Relaxed crystal structures

NbSe2ICl (P-1), relaxed in r2SCAN+rVV10:
{"group": "P-1", "cell": {"a": 6.619, "b": 6.78, "c": 7.32, "alpha": 72.36, "beta": 68.05, "gamma": 62.85}, "sites": [["Nb", "2i", 0.2499, 0.1119, 0], ["Se", "2i", 0.3947, 0.9556, 0.3249], ["Se", "2i", 0.4565, 0.2689, 0.129], ["I", "2i", 0.1693, 0.5633, 0.744], ["Cl", "2i", 0.0103, 0.8653, 0.2098]]}

NbSiSe4Br4 (P-1), relaxed in r2SCAN+rVV10:
{"group": "P-1", "cell": {"a": 10.517, "b": 10.077, "c": 6.563, "alpha": 96.81, "beta": 88.57, "gamma": 119.21}, "sites": [["Nb", "2i", 0.0002, -0.0002, 0.2279], ["Se", "2i", 0.2361, 0.1445, 0.018], ["Se", "2i", 0.1203, 0.8768, -0.0296], ["Se", "2i", 0.2148, 0.0626, 0.5023], ["Se", "2i", 0.1306, 0.237, 0.54], ["Si", "2i", 0.3275, 0.6609, 0.3572], ["Br", "2i", 0.3366, 0.6916, 0.6947], ["Br", "2i", 0.44, 0.5342, 0.2431], ["Br", "2i", 0.4315, 0.8847, 0.242], ["Br", "2i", 0.0982, 0.534, 0.2436]]}

NbSiSe4I4 (P-1), relaxed in r2SCAN+rVV10:
{"group": "P-1", "cell": {"a": 11.351, "b": 10.623, "c": 6.68, "alpha": 92.97, "beta": 89.79, "gamma": 120.49}, "sites": [["Nb", "2i", 0.0002, -0.0005, 0.2266], ["Se", "2i", 0.222, 0.1329, 0.011], ["Se", "2i", 0.103, 0.8766, 0.9859], ["Se", "2i", 0.1971, 0.0509, 0.5035], ["Se", "2i", 0.1315, 0.2243, 0.5191], ["Si", "2i", 0.3245, 0.6543, 0.3643], ["I", "2i", 0.3296, 0.6709, 0.73], ["I", "2i", 0.4487, 0.5375, 0.2394], ["I", "2i", 0.4279, 0.8984, 0.2398], ["I", "2i", 0.0881, 0.5118, 0.2384]]}

AlNbSe4I4 (P-1), relaxed in r2SCAN+rVV10:
{"group": "P-1", "cell": {"a": 11.687, "b": 11.895, "c": 6.657, "alpha": 90.19, "beta": 94.96, "gamma": 130.4}, "sites": [["Nb", "2i", -0.0003, -0.0031, 0.2491], ["Se", "2i", 0.2313, 0.1692, 0.0404], ["Se", "2i", 0.1116, 0.9145, 1.006], ["Se", "2i", 0.2253, 0.0953, 0.537], ["Se", "2i", 0.1425, 0.2305, 0.5148], ["Al", "2i", 0.2986, 0.6184, 0.3505], ["I", "2i", 0.3715, 0.6625, 0.7287], ["I", "2i", 0.4293, 0.5283, 0.2176], ["I", "2i", 0.395, 0.8625, 0.2222], ["I", "2i", 0.0155, 0.4038, 0.2613]]}

Na5Nb2Se8I5 (P1), relaxed in r2SCAN+rVV10:
{"group": "P1", "cell": {"a": 10.64, "b": 10.239, "c": 6.495, "alpha": 89.31, "beta": 81.35, "gamma": 119.76}, "sites": [["Nb", "1a", 0, 0, 0.23], ["Nb", "1a", -0.0002, 0.0028, 0.773], ["Se", "1a", 0.2357, 0.1609, -0.0624], ["Se", "1a", 0.7608, 0.8483, 0.0637], ["Se", "1a", 0.1342, 0.8954, -0.0312], ["Se", "1a", 0.8774, 0.1172, 0.0381], ["Se", "1a", 0.2216, 0.0804, 0.4449], ["Se", "1a", 0.7808, 0.9294, 0.5584], ["Se", "1a", 0.1177, 0.2352, 0.457], ["Se", "1a", 0.8737, 0.765, 0.5379], ["I", "1a", 0.4174, -0.0986, 0.3119], ["I", "1a", 0.0027, 0.5106, 0.2393], ["I", "1a", 0.5825, 0.4828, 0.1919], ["I", "1a", 0.3341, 0.558, 0.7757], ["I", "1a", 0.6708, 0.2335, 0.7247], ["Na", "1a", 0.4352, -0.1035, 0.808], ["Na", "1a", 0.0044, 0.4545, 0.7421], ["Na", "1a", 0.5742, 0.4704, 0.691], ["Na", "1a", 0.3335, 0.5673, 0.2664], ["Na", "1a", 0.6711, 0.2386, 0.2337]]}

NbSiSe4Br4 (P1), no spin, relaxed in r2SCAN+rVV10:
{"group": "P1", "cell": {"a": 10.557, "b": 10.079, "c": 6.56, "alpha": 95.98, "beta": 87.94, "gamma": 119.31}, "sites": [["Nb", "1a", 0, 0, 0.228], ["Nb", "1a", -0.0003, 0.0007, 0.772], ["Se", "1a", 0.2349, 0.1457, 0.0105], ["Se", "1a", 0.7647, 0.854, -0.0115], ["Se", "1a", 0.1211, 0.8785, -0.0292], ["Se", "1a", 0.8776, 0.1211, 0.0293], ["Se", "1a", 0.2143, 0.064, 0.497], ["Se", "1a", 0.7855, 0.9367, 0.5023], ["Se", "1a", 0.1292, 0.2371, 0.5325], ["Se", "1a", 0.8712, 0.7643, 0.4685], ["Si", "1a", 0.3277, 0.6644, 0.349], ["Br", "1a", 0.3323, 0.6896, 0.6861], ["Br", "1a", 0.4392, 0.5373, 0.2362], ["Br", "1a", 0.4349, 0.8896, 0.2315], ["Br", "1a", 0.1003, 0.5402, 0.2375], ["Si", "1a", 0.6752, 0.3438, 0.8479], ["Br", "1a", 0.6787, 0.3681, 0.185], ["Br", "1a", 0.5615, 0.4541, 0.7309], ["Br", "1a", 0.5644, 0.1011, 0.7354], ["Br", "1a", 0.8997, 0.4538, 0.7354]]}

NbSiSe4Br4 (P-1), relaxed in r2SCAN:
{"group": "P-1", "cell": {"a": 11.087, "b": 10.555, "c": 6.594, "alpha": 96.77, "beta": 88.9, "gamma": 119.94}, "sites": [["Nb", "2i", 0.0001, -0.0001, 0.2274], ["Se", "2i", 0.2261, 0.138, 0.0194], ["Se", "2i", 0.1124, 0.8806, 0.9724], ["Se", "2i", 0.203, 0.0563, 0.504], ["Se", "2i", 0.1309, 0.2282, 0.5398], ["Si", "2i", 0.3274, 0.6604, 0.3528], ["Br", "2i", 0.3372, 0.6914, 0.6886], ["Br", "2i", 0.4353, 0.5414, 0.2407], ["Br", "2i", 0.4259, 0.876, 0.24], ["Br", "2i", 0.1076, 0.5333, 0.2402]]}

NbSiSe4Br4 (P-1), relaxed in LDA:
{"group": "P-1", "cell": {"a": 10.2, "b": 9.769, "c": 6.455, "alpha": 97.51, "beta": 88.57, "gamma": 119.59}, "sites": [["Nb", "2i", 0.0001, -0.0005, 0.2313], ["Se", "2i", 0.2418, 0.1477, 0.0214], ["Se", "2i", 0.1176, 0.8705, 0.9667], ["Se", "2i", 0.2217, 0.0642, 0.5033], ["Se", "2i", 0.1341, 0.2425, 0.5437], ["Si", "2i", 0.3243, 0.657, 0.3585], ["Br", "2i", 0.3371, 0.6951, 0.7014], ["Br", "2i", 0.4406, 0.5274, 0.2417], ["Br", "2i", 0.4283, 0.8865, 0.241], ["Br", "2i", 0.0871, 0.5226, 0.2432]]}
